Relaxed surfaces of CdAsP (P41212)

Miller indices refer to the conventional cell with roughly a = 5.4 Å, c = 20.3 Å. A slab's termination, or an adsorbate's site, needn't be the most stable one. Unless it was free, the lattice is the bulk crystal's, which may come from another functional.

A (210) slab (40 As, 40 Cd and 40 P atoms), relaxed in r2SCAN+rVV10:
120
Lattice="12.1948 0 0 0 20.0922 0 0 0 26.3795" pbc="T T F"
As 12.126 7.831 7.21
As 11.619 12.317 7.173
P 8.571 3.453 7.412
P 1.882 8.922 7.64
P 6.932 15.945 7.712
As 3.248 1.975 7.911
Cd 10.726 10.035 8.019
Cd 7.891 5.676 8.139
As 3.96 12.973 8.078
P 2.101 0.032 8.334
As 3.482 7.679 8.347
Cd 1.726 11.582 8.3
As 3.443 18.091 8.344
P 5.654 11.518 8.389
Cd 5.588 1.048 8.551
Cd 8.631 14.406 8.608
Cd 10.613 4.22 8.706
P 11.033 13.682 8.927
P 12.01 6.317 8.951
As 7.47 2.658 9.303
As 7.136 17.359 9.408
As 7.252 7.744 9.498
P 5.313 18.822 9.498
Cd 0.359 15.578 9.557
Cd 2.25 5.707 9.664
Cd 4.978 9.453 9.677
P 9.312 8.822 9.819
As 7.19 12.443 9.805
P 3.442 3.46 9.892
Cd 9.181 19.013 9.886
P 2.629 16.568 9.996
Cd 3.888 14.296 10.316
P 8.966 1.322 10.508
Cd 1.033 0.591 10.553
As 11.02 2.338 10.598
As 10.905 7.433 10.707
Cd 5.744 4.162 10.846
P 0.881 11.377 10.904
As 11.05 17.453 10.89
As 11.095 12.543 10.967
Cd 8.949 10.935 11.175
P 7.021 6.345 11.349
P 6.222 13.838 11.364
As 2.441 2.528 11.72
Cd 7.471 15.986 11.772
As 2.504 7.416 11.872
Cd 0.441 9.104 11.947
Cd 4.483 19.191 11.873
P 0.383 18.737 12.021
P 4.348 8.836 12.117
As 2.409 12.699 12.075
As 2.398 17.531 12.06
Cd 9.404 5.803 12.222
P 10.793 3.696 12.515
P 9.889 16.279 12.548
P 4.096 1.37 12.859
Cd 8.174 0.988 12.971
As 6.024 2.597 13.016
As 6.059 7.627 13.036
Cd 11.205 14.189 13.086
Cd 0.99 4.142 13.294
As 6.135 17.674 13.343
Cd 4.02 11.034 13.409
As 6.171 12.643 13.364
P 8.098 11.416 13.52
P 2.306 6.233 13.831
P 1.402 13.742 13.864
Cd 2.791 15.85 14.157
As 9.786 2.653 14.305
As 9.797 7.485 14.319
P 7.847 18.882 14.262
P 11.811 8.691 14.359
Cd 11.754 19.15 14.433
Cd 7.711 9.145 14.506
As 9.691 17.463 14.507
Cd 4.724 5.94 14.608
As 9.753 12.574 14.659
P 5.972 3.792 15.016
P 5.174 16.391 15.031
Cd 3.246 0.889 15.204
As 1.1 2.497 15.413
P 11.314 1.331 15.476
As 1.145 7.407 15.489
Cd 6.451 14.208 15.534
As 1.29 17.48 15.673
Cd 11.162 10.637 15.827
As 1.175 12.384 15.781
P 3.229 11.368 15.872
Cd 8.307 4.25 16.064
P 9.566 6.521 16.383
Cd 3.014 8.967 16.494
P 8.753 13.506 16.488
As 5.005 2.397 16.575
P 2.883 18.868 16.56
Cd 9.945 15.753 16.715
Cd 7.217 19.499 16.702
Cd 11.836 5.532 16.823
P 6.882 8.775 16.882
As 4.942 17.79 16.882
As 5.059 7.313 16.971
As 4.725 12.705 17.076
P 0.184 16.363 17.428
P 1.162 3.636 17.453
Cd 1.582 14.266 17.674
Cd 3.563 4.36 17.771
Cd 6.607 11.094 17.829
P 6.54 1.472 17.991
As 8.751 8.044 18.036
P 10.094 10.078 18.046
As 8.713 17.725 18.032
Cd 10.469 1.536 18.079
Cd 4.303 15.722 18.241
As 8.234 2.927 18.301
Cd 1.469 20.081 18.361
As 8.947 12.021 18.468
P 5.263 5.899 18.667
P 10.313 18.968 18.74
P 3.624 13.499 18.967
As 0.576 2.271 19.206
As 0.069 17.877 19.17

A (223) slab (48 As, 48 Cd and 48 P atoms), relaxed in r2SCAN+rVV10 with the first 56 atoms held:
144
Lattice="7.7126 0 0 3.8563 41.8167 0 0 0 25.3238" pbc="T T F"
Cd 4.791 13.747 10.629
As 7.593 20.645 10.623
As 3.806 20.711 10.57
P 7.332 14.125 10.722
P 5.705 19.358 10.701
Cd 9.705 38.026 10.694
P 4.237 0.959 10.945
P 5.864 8.848 10.896
As 7.763 36.212 11.02
Cd 6.778 1.329 11.067
As 3.976 36.24 11.1
Cd 5.721 39.723 11.182
Cd 5.721 6.413 11.564
As 3.976 9.897 11.646
Cd 2.921 2.99 11.678
As 7.763 9.924 11.726
P 0.381 3.36 11.801
P 5.864 37.288 11.85
P 5.705 26.778 12.045
P 7.332 32.011 12.024
Cd 1.992 8.11 12.052
As 7.593 25.491 12.122
Cd 4.791 32.39 12.116
As 3.806 25.425 12.176
As 7.663 41.086 12.423
Cd 1.992 16.585 12.546
Cd 8.648 34.122 12.482
As 11.449 41.02 12.476
P 3.476 34.5 12.575
P 9.561 39.733 12.554
P 9.72 29.223 12.749
P 8.093 21.334 12.798
As 7.763 14.771 12.873
Cd 2.921 21.704 12.92
As 3.976 14.798 12.953
Cd 5.721 18.281 13.035
Cd 9.577 26.788 13.417
Cd 6.778 23.365 13.531
As 7.832 30.272 13.499
As 3.906 30.299 13.579
P 5.864 15.846 13.703
P 4.237 23.735 13.654
P 5.705 5.336 13.898
P 7.332 10.569 13.877
Cd 5.848 28.485 13.905
As 3.806 3.983 14.029
As 7.593 4.049 13.975
Cd 4.791 10.948 13.969
Cd 8.648 12.68 14.335
As 3.737 19.578 14.329
As 7.663 19.644 14.276
P 3.476 13.058 14.428
P 1.849 18.291 14.407
Cd 5.848 36.959 14.399
P 2.008 7.781 14.602
P 4.237 41.709 14.65
As 10.617 36.647 6.991
P 0.368 1.962 7.107
P 2.369 9.898 7.098
As 8.168 36.939 7.188
As 8.188 11.048 7.582
Cd 2.595 2.878 7.782
P 4.218 4.763 7.977
As 4.034 11.24 7.996
P 3.456 32.962 8.046
Cd 6.42 3.56 8.095
Cd 9.55 40.828 8.057
P 9.691 38.334 8.203
Cd 2.182 7.933 8.514
Cd 6.157 9.778 8.518
As 7.674 26.536 8.526
As 0.083 0.392 8.744
As 3.608 0.419 8.736
P 9.614 27.719 8.655
Cd 4.608 35.111 8.739
As 3.751 15.592 8.827
As 3.695 26.552 8.768
P 5.878 30.392 8.828
Cd 8.881 33.56 8.827
P 5.732 40.745 8.787
P 4.141 22.193 8.87
P 7.254 35.512 8.878
As 7.887 15.668 9.074
Cd 5.721 17.127 9.528
Cd 6.377 22.977 9.602
As 4.057 31.496 9.712
Cd 2.937 24.205 9.806
Cd 5.748 28.039 9.763
As 7.699 31.366 9.847
P 8.091 24.773 9.947
P 2.073 16.581 9.988
Cd 8.638 12.013 10.057
Cd 1.863 19.035 10.051
As 3.808 5.035 10.243
P 3.485 11.649 10.178
Cd 9.773 29.767 10.194
As 7.636 5.007 10.266
P 1.884 6.281 10.33
As 3.921 35.114 14.74
Cd 2.922 0.305 14.768
As 7.812 35.147 14.768
Cd 9.642 38.666 14.91
Cd 1.871 5.352 15.24
Cd 5.904 7.368 15.279
Cd 6.807 1.945 15.423
As 3.834 8.924 15.485
As 7.944 8.944 15.487
P 9.71 36.185 15.547
P 4.24 2.314 15.552
P 9.575 25.675 15.731
P 3.419 30.931 15.756
Cd 5.006 32.847 15.822
As 3.705 24.323 15.876
As 7.705 24.293 15.88
As 7.408 39.802 15.887
Cd 8.521 31.09 15.961
P 5.577 38.713 16.248
As 3.754 40.107 16.222
Cd 5.939 15.355 16.252
P 7.425 33.413 16.296
Cd 5.723 25.921 16.435
P 4.236 20.298 16.507
P 5.895 28.378 16.463
As 3.86 13.701 16.613
As 7.921 13.663 16.689
Cd 1.929 17.063 16.715
Cd 6.81 20.838 16.662
Cd 2.468 22.014 16.895
Cd 9.565 27.861 16.98
As 4.021 29.349 17.356
As 0.88 2.338 17.64
P 1.787 4.394 17.618
Cd 1.232 10.547 17.563
Cd 5.126 11.408 17.606
P 2.056 14.688 17.625
As 7.439 18.413 17.612
P 7.982 22.852 17.642
As 3.319 2.66 17.723
P 3.489 9.496 17.653
As 7.578 29.336 17.717
Cd 8.82 35.001 17.683
P 5.629 17.299 17.918
As 3.758 18.604 17.992
P 7.331 12.216 18.402

A (223) slab (48 As, 48 Cd and 48 P atoms), relaxed in r2SCAN+rVV10 with the first 56 atoms held:
144
Lattice="7.7126 0 0 3.8563 41.8167 0 0 0 25.3238" pbc="T T F"
Cd 4.791 13.747 10.629
As 7.593 20.645 10.623
As 3.806 20.711 10.57
P 7.332 14.125 10.722
P 5.705 19.358 10.701
Cd 9.705 38.026 10.694
P 4.237 0.959 10.945
P 5.864 8.848 10.896
As 7.763 36.212 11.02
Cd 6.778 1.329 11.067
As 3.976 36.24 11.1
Cd 5.721 39.723 11.182
Cd 5.721 6.413 11.564
As 3.976 9.897 11.646
Cd 2.921 2.99 11.678
As 7.763 9.924 11.726
P 0.381 3.36 11.801
P 5.864 37.288 11.85
P 5.705 26.778 12.045
P 7.332 32.011 12.024
Cd 1.992 8.11 12.052
As 7.593 25.491 12.122
Cd 4.791 32.39 12.116
As 3.806 25.425 12.176
As 7.663 41.086 12.423
Cd 1.992 16.585 12.546
Cd 8.648 34.122 12.482
As 11.449 41.02 12.476
P 3.476 34.5 12.575
P 9.561 39.733 12.554
P 9.72 29.223 12.749
P 8.093 21.334 12.798
As 7.763 14.771 12.873
Cd 2.921 21.704 12.92
As 3.976 14.798 12.953
Cd 5.721 18.281 13.035
Cd 9.577 26.788 13.417
Cd 6.778 23.365 13.531
As 7.832 30.272 13.499
As 3.906 30.299 13.579
P 5.864 15.846 13.703
P 4.237 23.735 13.654
P 5.705 5.336 13.898
P 7.332 10.569 13.877
Cd 5.848 28.485 13.905
As 3.806 3.983 14.029
As 7.593 4.049 13.975
Cd 4.791 10.948 13.969
Cd 8.648 12.68 14.335
As 3.737 19.578 14.329
As 7.663 19.644 14.276
P 3.476 13.058 14.428
P 1.849 18.291 14.407
Cd 5.848 36.959 14.399
P 2.008 7.781 14.602
P 4.237 41.709 14.65
As 10.622 36.647 6.987
P 0.369 1.958 7.117
P 2.342 9.886 7.088
As 8.171 36.932 7.185
As 8.193 11.065 7.622
Cd 2.6 2.864 7.784
P 4.219 4.753 7.974
As 4.019 11.218 7.978
Cd 6.421 3.556 8.101
P 3.455 32.958 8.051
Cd 9.552 40.821 8.056
P 9.689 38.33 8.201
Cd 2.167 7.944 8.533
Cd 6.153 9.777 8.515
As 7.671 26.53 8.524
As 0.087 0.382 8.749
As 3.61 0.41 8.736
P 9.609 27.715 8.66
Cd 4.604 35.11 8.74
As 3.761 15.593 8.836
As 3.691 26.551 8.761
P 5.874 30.392 8.831
Cd 8.88 33.56 8.825
P 5.736 40.732 8.778
P 4.141 22.192 8.867
P 7.254 35.511 8.878
As 7.885 15.666 9.07
Cd 5.735 17.122 9.539
Cd 6.376 22.973 9.601
As 4.054 31.493 9.721
Cd 2.938 24.203 9.802
Cd 5.746 28.03 9.755
As 7.695 31.363 9.847
P 8.089 24.769 9.948
P 2.075 16.577 9.982
Cd 8.652 12.022 10.097
Cd 1.868 19.033 10.053
As 3.813 5.031 10.238
P 3.49 11.643 10.168
Cd 9.773 29.766 10.193
As 7.639 5.007 10.266
P 1.887 6.277 10.332
As 3.92 35.118 14.739
Cd 2.917 0.315 14.766
As 7.811 35.146 14.767
Cd 9.638 38.686 14.922
Cd 1.876 5.355 15.24
Cd 5.884 7.381 15.269
Cd 6.802 1.94 15.402
P 4.246 2.316 15.547
As 3.824 8.937 15.493
As 7.939 8.943 15.485
P 9.708 36.195 15.536
P 9.577 25.676 15.729
P 3.428 30.933 15.757
Cd 5.007 32.856 15.823
As 3.707 24.322 15.878
As 7.705 24.304 15.88
Cd 8.533 31.106 15.951
As 7.471 39.875 15.969
P 5.646 38.739 16.208
As 3.793 40.089 16.215
Cd 5.918 15.319 16.251
P 7.426 33.419 16.305
Cd 5.717 25.928 16.433
P 4.237 20.289 16.509
P 5.898 28.386 16.465
As 3.855 13.669 16.62
As 7.915 13.645 16.697
Cd 1.923 17.039 16.705
Cd 6.807 20.837 16.661
Cd 2.473 22.009 16.891
Cd 9.572 27.878 16.956
As 4.018 29.351 17.36
As 0.916 2.359 17.609
P 1.823 4.414 17.626
Cd 1.273 10.512 17.588
Cd 5.081 11.366 17.612
P 2.049 14.672 17.631
P 7.985 22.853 17.626
As 3.349 2.672 17.728
P 3.498 9.407 17.699
As 7.493 18.444 17.65
As 7.583 29.344 17.703
Cd 8.829 35.016 17.676
P 5.682 17.313 17.855
As 3.784 18.568 17.968
P 7.319 12.162 18.362

A (111) slab (24 As, 24 Cd and 24 P atoms), relaxed in r2SCAN+rVV10:
72
Lattice="7.7126 0 0 3.8563 20.459 0 0 0 25.534" pbc="T T F"
P 3.613 14.375 7.656
As 3.86 6.797 7.783
P 2.19 10.788 7.751
P 5.772 8.021 7.896
Cd 8.798 14.299 7.917
As 7.623 6.963 8.083
As 7.937 11.908 8.219
P 8.039 2.348 8.364
As 3.831 12.103 8.723
Cd 2.068 8.508 8.948
Cd 5.94 10.388 8.921
Cd 2.514 3.306 9.023
Cd 6.926 4.531 9.069
P 4.299 5.064 9.243
As 3.876 16.112 9.151
As 7.758 16.304 9.337
Cd 5.74 18.005 9.374
P 9.701 17.346 9.941
Cd 9.641 19.855 9.854
As 3.687 0.964 10.25
As 7.696 1.119 10.294
Cd 8.477 12.656 10.736
P 5.666 20.144 10.668
P 3.345 12.587 10.926
Cd 4.743 14.663 11.225
P 7.272 14.895 11.172
P 1.915 7.212 11.267
As 3.749 5.844 11.396
As 7.74 5.846 11.416
P 5.834 9.712 11.46
As 3.917 10.726 12.185
Cd 5.741 7.324 12.341
P 4.221 1.845 12.373
As 7.714 10.764 12.384
Cd 6.748 2.328 12.52
Cd 9.665 17.631 12.531
Cd 2.894 3.904 13.017
Cd 1.949 9.061 13.001
As 7.718 15.926 13.148
P 8.079 4.386 13.162
Cd 5.739 19.366 13.193
As 3.921 15.965 13.349
As 3.882 0.385 14.119
As 7.604 0.386 14.14
P 5.838 16.978 14.073
Cd 4.74 12.025 14.31
P 9.626 19.478 14.267
P 7.268 11.797 14.361
P 3.349 14.105 14.609
Cd 8.481 14.032 14.795
P 5.669 6.547 14.867
As 3.842 5.113 15.24
As 7.545 5.267 15.286
P 1.986 9.345 15.591
Cd 1.931 6.836 15.682
Cd 5.738 8.687 16.157
As 7.756 10.388 16.195
P 0.442 1.166 16.292
As 3.871 10.577 16.385
Cd 3.069 1.702 16.467
Cd 6.37 2.925 16.511
Cd 5.943 16.304 16.612
Cd 9.778 18.183 16.585
As 3.833 14.59 16.812
P 4.184 3.884 17.171
As 7.938 14.783 17.311
As 7.624 19.731 17.456
Cd 8.799 12.391 17.615
P 5.774 18.671 17.637
P 9.903 15.903 17.781
As 3.859 19.891 17.752
P 3.615 12.316 17.878

A (111) slab (40 As, 40 Cd and 40 P atoms), relaxed in r2SCAN+rVV10:
120
Lattice="7.7126 0 0 3.8563 20.459 0 0 0 33.1084" pbc="T T F"
As 3.869 6.79 7.731
P 3.606 14.361 7.713
P 2.206 10.793 7.774
P 5.762 8.045 7.884
As 7.614 6.987 8.043
Cd 8.792 14.274 7.965
As 7.93 11.878 8.233
P 8.036 2.373 8.309
As 3.828 12.091 8.791
Cd 2.077 8.483 8.898
Cd 2.508 3.332 8.979
Cd 6.93 4.552 9.032
Cd 5.935 10.374 9.012
P 4.311 5.066 9.201
As 3.873 16.112 9.19
As 7.769 16.3 9.367
Cd 5.746 17.991 9.353
Cd 9.64 19.855 9.823
P 9.7 17.351 9.99
As 3.701 0.995 10.222
As 7.691 1.135 10.232
P 5.667 20.175 10.567
Cd 8.452 12.617 10.755
P 3.318 12.594 10.988
P 1.932 7.199 11.199
Cd 4.761 14.634 11.231
P 7.284 14.868 11.181
As 3.776 5.86 11.352
As 7.729 5.863 11.372
P 5.798 9.74 11.559
As 3.931 10.815 12.35
P 4.231 1.858 12.359
Cd 5.747 7.332 12.394
As 7.726 10.738 12.421
Cd 6.774 2.284 12.508
Cd 9.655 17.563 12.592
Cd 1.993 9.002 12.946
Cd 2.918 3.94 12.995
Cd 5.708 19.367 13.03
P 8.101 4.354 13.069
As 7.747 15.822 13.19
As 3.97 15.97 13.33
As 3.823 0.372 14.049
P 5.886 17.024 13.963
As 7.57 0.306 14.131
P 9.548 19.462 14.286
P 7.326 11.7 14.457
Cd 4.791 12.113 14.523
Cd 8.678 13.822 14.758
P 3.495 14.27 14.843
P 5.697 6.524 14.885
As 3.793 5.19 15.225
As 7.58 5.255 15.164
P 1.989 9.015 15.504
As 7.822 10.159 16.135
As 3.896 10.173 16.167
P 0.375 1.141 16.255
Cd 2.924 1.523 16.344
Cd 1.85 6.645 16.386
Cd 5.854 16.852 16.53
Cd 5.851 8.386 16.578
Cd 9.561 18.592 16.721
Cd 6.781 3.255 16.765
P 4.232 3.636 16.854
As 3.898 15.065 16.942
As 7.823 15.078 16.973
P 9.703 16.222 17.605
As 3.791 20.047 17.883
As 7.579 19.981 17.945
P 5.695 18.712 18.224
P 3.493 10.969 18.266
Cd 8.677 11.415 18.35
Cd 4.791 13.125 18.586
P 7.326 13.537 18.651
P 1.838 5.774 18.822
As 3.715 4.471 18.977
As 7.681 4.406 19.059
P 5.883 8.213 19.145
As 3.968 9.269 19.779
As 7.744 9.415 19.917
P 4.243 0.424 20.04
Cd 6.773 0.838 20.115
Cd 5.709 5.869 20.077
Cd 9.707 16.235 20.162
Cd 1.941 7.675 20.514
Cd 2.918 2.493 20.602
As 7.728 14.498 20.687
Cd 5.746 17.904 20.714
P 8.089 2.919 20.75
As 3.932 14.422 20.759
P 5.8 15.497 21.55
As 7.727 19.374 21.737
As 3.775 19.377 21.758
P 7.282 10.369 21.926
Cd 4.759 10.601 21.881
P 9.643 18.038 21.91
P 3.32 12.644 22.122
Cd 8.454 12.618 22.351
P 5.67 5.062 22.54
As 3.836 3.643 22.877
As 7.559 3.783 22.887
P 1.987 7.887 23.116
Cd 1.93 5.383 23.285
As 7.769 8.938 23.741
Cd 5.746 7.246 23.752
As 3.872 9.122 23.923
P 4.311 20.169 23.909
Cd 3.074 0.226 24.077
Cd 6.364 1.444 24.128
Cd 5.936 14.864 24.098
Cd 9.786 16.753 24.21
As 3.828 13.149 24.319
P 4.181 2.405 24.799
As 7.93 13.357 24.872
Cd 8.794 10.962 25.143
As 7.617 18.254 25.072
P 5.766 17.193 25.223
P 9.916 14.444 25.335
P 3.608 10.876 25.396
As 3.87 18.443 25.376
